Relaxed structures: I41md TaP(001) on Pm-3m Ca3SnO(100)

4 cells of TaP(001) on 2 of Ca3SnO(100), with [1-10] along [001]; the film is strained by +2.5% and +2.5% in the plane and −1.9% along its normal. The learned potential PET-MAD placed the film on the substrate, for up to three pairs of terminations. DFT then relaxed up to 6 Å on each side of the interface, with the rest of the substrate held and the rest of the film rigid, and the same atoms of each slab alone.

The interface (30 Ca, 10 O, 20 P, 10 Sn and 20 Ta atoms), relaxed in r2SCAN+rVV10:
90
Lattice="0 4.8088 0 -9.6175 0 0 0 0 51.2" pbc="T T F"
O -2.347 2.407 6.831
Ca -2.869 4.805 6.845
Ca -0.239 2.405 6.881
Sn -0.009 0.001 8.959
Ca -6.953 2.404 9.063
Ca -2.686 2.403 9.117
Sn -4.825 0 9.294
Ca -0.005 2.406 11.396
Ca -7.229 0.001 11.483
Ca -2.39 0.001 11.522
O -7.233 2.403 11.471
O -2.388 2.403 11.548
Ca -4.811 2.406 11.61
Sn -4.809 0 13.908
Sn 0 0 13.908
Ca -7.213 2.404 13.908
Ca -2.404 2.404 13.908
Ca -7.213 0 16.312
Ca -2.404 0 16.312
O -7.213 2.404 16.312
Ca -4.809 2.404 16.312
O -2.404 2.404 16.312
Ca 0 2.404 16.312
Sn -4.809 0 18.717
Sn 0 0 18.717
Ca -7.213 2.404 18.717
Ca -2.404 2.404 18.717
Ca -7.213 0 21.121
Ca -2.404 0 21.121
O -7.213 2.404 21.121
Ca -4.809 2.404 21.121
O -2.404 2.404 21.121
Ca 0 2.404 21.121
Sn -4.809 0 23.525
Sn 0 0 23.525
Ca -7.213 2.404 23.525
Ca -2.404 2.404 23.525
Ca -7.195 0.002 25.849
Ca -0.064 2.407 25.819
O -7.218 2.406 25.859
O -2.4 2.408 25.87
Ca -2.419 0.005 25.997
Ca -4.748 2.407 26.023
Sn -0.013 0.011 28.135
Ca -7.461 2.407 28.172
Sn -4.797 4.807 28.313
Ca -2 2.432 28.693
Ca -4.889 2.403 30.335
Ca -7.401 4.807 30.294
O -7.176 2.368 30.459
Ta -7.343 2.422 32.428
Ta -4.836 4.755 32.55
Ta -0.187 4.762 32.494
Ta -2.523 2.479 32.584
P -7.331 0.017 33.247
P -2.502 0.046 33.298
P -4.944 2.367 33.261
P -0.104 2.373 33.258
Ta -8.552 1.172 35.172
Ta -3.738 1.204 35.199
Ta -6.133 3.604 35.171
Ta -1.323 3.594 35.193
P -6.148 1.2 36.086
P -1.331 1.193 36.096
P -8.53 3.579 36.078
P -3.737 3.605 36.09
Ta -4.937 2.396 37.962
Ta -0.128 2.396 37.962
Ta -7.341 4.801 37.962
Ta -2.533 4.801 37.962
P -7.34 2.396 38.869
P -2.531 2.396 38.869
P -4.936 4.8 38.869
P -0.127 4.8 38.869
Ta -6.138 1.193 40.728
Ta -1.329 1.193 40.728
Ta -8.543 3.598 40.728
Ta -3.734 3.598 40.728
P -8.541 1.192 41.656
P -3.733 1.192 41.656
P -6.137 3.597 41.656
P -1.328 3.597 41.656
Ta -7.337 2.395 43.592
Ta -2.528 2.395 43.592
Ta -4.932 4.799 43.592
Ta -0.123 4.799 43.592
P -4.936 2.394 44.444
P -0.127 2.394 44.444
P -7.34 4.798 44.444
P -2.532 4.798 44.444

The strained slab of I41md TaP(001) alone (20 P and 20 Ta atoms), relaxed in r2SCAN+rVV10:
40
Lattice="0 4.8088 0 -9.6175 0 0 0 0 25.6" pbc="T T F"
Ta -7.358 2.398 6.761
Ta -2.549 2.398 6.761
Ta -4.953 4.803 6.761
Ta -0.145 4.803 6.761
P -4.953 2.398 7.515
P -0.145 2.398 7.515
P -7.358 4.803 7.515
P -2.549 4.803 7.515
Ta -8.56 1.196 9.412
Ta -3.751 1.196 9.412
Ta -6.156 3.6 9.412
Ta -1.347 3.6 9.412
P -6.156 1.196 10.325
P -1.347 1.196 10.325
P -8.56 3.601 10.325
P -3.751 3.601 10.325
Ta -4.954 2.398 12.192
Ta -0.145 2.398 12.192
Ta -7.358 4.803 12.192
Ta -2.549 4.803 12.192
P -7.356 2.398 13.098
P -2.548 2.398 13.098
P -4.952 4.803 13.098
P -0.143 4.803 13.098
Ta -6.155 1.196 14.958
Ta -1.346 1.196 14.958
Ta -8.559 3.6 14.958
Ta -3.75 3.6 14.958
P -8.558 1.195 15.885
P -3.749 1.195 15.885
P -6.154 3.599 15.885
P -1.345 3.599 15.885
Ta -7.353 2.397 17.821
Ta -2.545 2.397 17.821
Ta -4.949 4.801 17.821
Ta -0.14 4.801 17.821
P -4.953 2.396 18.674
P -0.144 2.396 18.674
P -7.357 4.801 18.674
P -2.548 4.801 18.674
